Relaxed structures: Na2ZnTaO4

The amount of N in Na2ZnTaO4 was varied, by putting it in place of one O atom (next to 3 Ta) in cells of 32 and 8 atoms. In each cell the atoms and the lattice relaxed.

Na2ZnTaO4 (P-6m2), relaxed in LDA (Quantum ESPRESSO):
{"group": "P-6m2", "cell": {"a": 3.469, "c": 10.105}, "sites": [["Na", "2h", "1/3", "2/3", 0.2331], ["O", "1c", "1/3", "2/3", 0], ["O", "1d", "1/3", "2/3", 0.5], ["O", "2g", 0, 0, 0.3126], ["Ta", "1b", 0, 0, 0.5], ["Zn", "1a", 0, 0, 0]]}

N substituting for O (next to 3 Ta) in Na2ZnTaO4 (P-6m2), 6.25% N, relaxed in r2SCAN (VASP):
{"group": "P-6m2", "cell": {"a": 7.049, "c": 10.033}, "sites": [["N", "1b", 0, 0, 0.5], ["Na", "2g", 0, 0, 0.2414], ["Na", "6n", 0.0004, 0.5002, 0.2345], ["O", "1a", 0, 0, 0], ["O", "2h", "1/3", "2/3", 0.3101], ["O", "3j", 0.0006, 0.5003, 0], ["O", "3k", 0.003, 0.5015, 0.5], ["O", "6n", 0.3413, 0.1707, 0.3095], ["Ta", "1d", "1/3", "2/3", 0.5], ["Ta", "3k", 0.3258, 0.1629, 0.5], ["Zn", "1c", "1/3", "2/3", 0], ["Zn", "3j", 0.3327, 0.1664, 0]]}

N substituting for O (next to 3 Ta) in Na2ZnTaO4 (P-6m2), 6.25% N, relaxed in PBE (VASP):
{"group": "P-6m2", "cell": {"a": 7.097, "c": 10.518}, "sites": [["N", "1b", 0, 0, 0.5], ["Na", "2g", 0, 0, 0.2458], ["Na", "6n", 0.0003, 0.5001, 0.2363], ["O", "1a", 0, 0, 0], ["O", "2h", "1/3", "2/3", 0.318], ["O", "3j", 0.0003, 0.5002, 0], ["O", "3k", 0.0039, 0.5019, 0.5], ["O", "6n", 0.3428, 0.1714, 0.3177], ["Ta", "1d", "1/3", "2/3", 0.5], ["Ta", "3k", 0.3263, 0.1631, 0.5], ["Zn", "1c", "1/3", "2/3", 0], ["Zn", "3j", 0.3324, 0.1662, 0]]}

N substituting for O (next to 3 Ta) in Na2ZnTaO4 (P-6m2), 25% N, relaxed in r2SCAN (VASP) (doubtful):
8
Lattice="3.5421 0 0 -1.771 3.0675 0 0 0 9.5279" pbc="T T T"
Zn 0 0 0
O 0 2.045 0
Na 0 2.045 2.273
O 0 0 2.824
Ta 0 0 4.764
N 0 2.045 4.764
O 0 0 6.704
Na 0 2.045 7.255

N substituting for O (next to 3 Ta) in Na2ZnTaO4 (P-6m2), 25% N, relaxed in PBE (VASP):
8
Lattice="3.5662 0 0 -1.7831 3.0884 0 0 0 9.8739" pbc="T T T"
Zn 0 0 0
O 0 2.059 0
Na 0 2.059 2.369
O 0 0 2.986
Ta 0 0 4.937
N 0 2.059 4.937
O 0 0 6.888
Na 0 2.059 7.505

N substituting for O (next to 3 Ta) in Na2ZnTaO4 (P-6m2), 25% N, relaxed in LDA (Quantum ESPRESSO):
8
Lattice="3.5 0 0 -1.75 3.0311 0 0 0 9.3996" pbc="T T T"
Zn 0 0 0
O 0 2.021 0
Na 0 2.021 2.224
O 0 0 2.771
Ta 0 0 4.7
N 0 2.021 4.7
O 0 0 6.628
Na 0 2.021 7.176
